Relaxed surfaces of MgSiN2 (I-42d)

Miller indices refer to the conventional cell with roughly a = 4.6 Å, c = 8.1 Å. A slab's termination, or an adsorbate's site, needn't be the most stable one. Unless it was free, the lattice is the bulk crystal's, which may come from another functional.

A (110) slab (8 Mg, 16 N and 8 Si atoms), relaxed in r2SCAN:
32
Lattice="5.1569 0 0 -1.0675 5.0453 0 0 0 26.0919" pbc="T T F"
N -0.381 4.287 7.176
Mg 2.532 0 7.357
N 3.003 1.985 7.6
Si 4.505 2.747 7.641
N 0.404 2.021 8.783
Mg 5.128 0.044 8.944
Si 2.072 2.502 8.98
N 2.176 4.231 9.182
N 2.703 1.712 10.416
Mg -0.53 2.516 10.638
Si 1.516 5.021 10.603
N -0.162 4.563 10.799
N 2.422 4.545 12.025
Mg 2.051 2.496 12.241
Si 4.093 5.025 12.225
N 0.121 1.712 12.445
N -0.413 4.235 13.647
Si 4.627 2.502 13.867
Mg 1.517 5.019 13.851
N 2.955 2.023 14.067
N 0.372 2.04 15.293
Si 2.049 2.498 15.489
Mg -1.063 5.039 15.454
N 2.169 4.235 15.675
N 2.71 1.708 16.909
Mg 4.594 2.566 17.148
Si 1.539 5.024 17.112
N -0.13 4.544 17.309
Si 5.038 0.225 18.451
N 2.469 4.507 18.492
Mg 1.998 2.522 18.735
N 0.153 1.765 18.916

A (102) slab (14 Mg, 28 N and 14 Si atoms), relaxed in r2SCAN:
56
Lattice="4.5923 0 0 0 12.1883 0 0 0 23.7547" pbc="T T F"
N 3.567 1.651 7.161
N 3.187 10.592 7.337
Mg 4.465 12.076 7.321
N 3.816 4.503 7.371
Mg 4.466 9.093 7.389
N 3.478 7.339 7.55
Si 4.403 2.944 7.635
Si 4.427 6 7.695
Mg 2.322 1.238 8.747
N 1.198 6.085 8.671
Mg 2.3 4.359 8.845
Si 2.301 7.453 8.825
N 1.409 8.921 8.814
Si 2.326 10.456 8.774
N 0.95 2.852 8.909
N 1.14 11.755 9.008
N 3.41 10.483 10.205
N 3.173 7.212 10.342
Si 4.59 11.766 10.348
N 3.746 1.125 10.363
Si 0.034 2.614 10.411
Mg 0.003 8.791 10.361
Mg 0.026 5.71 10.452
N 3.491 3.952 10.57
N 1.173 2.646 11.725
Mg 2.305 0.868 11.85
Si 2.331 3.934 11.889
N 1.489 5.474 11.877
Si 2.331 7.014 11.865
Mg 2.305 10.08 11.905
N 0.849 11.568 11.877
N 1.173 8.302 12.03
N 3.491 6.996 13.185
Mg 0.026 5.238 13.302
Si 0.034 8.334 13.343
Mg 0.003 2.157 13.394
N 3.173 3.736 13.412
N 3.746 9.823 13.392
Si 4.59 11.37 13.406
N 3.41 0.465 13.55
N 1.14 11.382 14.746
N 0.95 8.096 14.846
N 1.409 2.027 14.941
Si 2.301 3.495 14.929
Mg 2.3 6.589 14.91
Si 2.326 0.492 14.981
Mg 2.322 9.71 15.007
N 1.198 4.863 15.084
Si 4.427 4.948 16.06
Si 4.403 8.004 16.12
N 3.478 3.609 16.205
N 3.187 0.355 16.418
Mg 4.466 1.855 16.366
N 3.816 6.445 16.384
Mg 4.465 11.06 16.434
N 3.567 9.297 16.594

A (101) slab (12 Mg, 24 N and 12 Si atoms), relaxed in r2SCAN:
48
Lattice="4.5923 0 0 0 9.2351 0 0 0 26.2728" pbc="T T F"
N 3.14 8.021 7.218
Mg 2.898 0.789 7.427
Mg 4.465 6.632 7.659
N 3.493 4.847 8.412
N 1.253 0.232 8.524
Si 2.285 8.073 8.67
Si 4.402 3.556 8.927
N 3.788 1.998 8.973
N 1.382 6.644 9.147
Si 2.276 5.246 9.606
Si 0.054 0.544 9.655
N 1.18 3.871 9.851
N 3.441 8.554 9.985
Mg 2.266 2.173 10.473
Mg 4.554 6.953 10.657
N 3.114 5.5 11.144
N 0.818 0.921 11.177
Mg 4.563 4.063 11.687
Mg 2.252 8.692 11.659
N 3.385 2.482 12.349
N 1.1 7.097 12.387
Si 4.54 1.193 12.644
Si 2.253 5.816 12.656
N 1.396 4.37 13.136
N 3.686 8.987 13.136
Si 2.253 2.924 13.617
Si 4.54 7.547 13.629
N 1.1 1.643 13.886
N 3.385 6.258 13.924
Mg 2.252 0.048 14.613
Mg 4.563 4.677 14.586
N 3.114 3.24 15.129
N 0.818 7.819 15.096
Mg 4.554 1.787 15.616
Mg 2.266 6.566 15.8
N 3.441 0.186 16.288
N 1.18 4.869 16.422
Si 0.054 8.195 16.618
Si 2.276 3.494 16.667
N 1.382 2.095 17.126
Si 4.402 5.184 17.346
N 3.788 6.742 17.3
Si 2.285 0.666 17.603
N 1.253 8.507 17.749
N 3.493 3.893 17.861
Mg 4.465 2.108 18.614
Mg 2.898 7.95 18.846
N 3.14 0.719 19.055
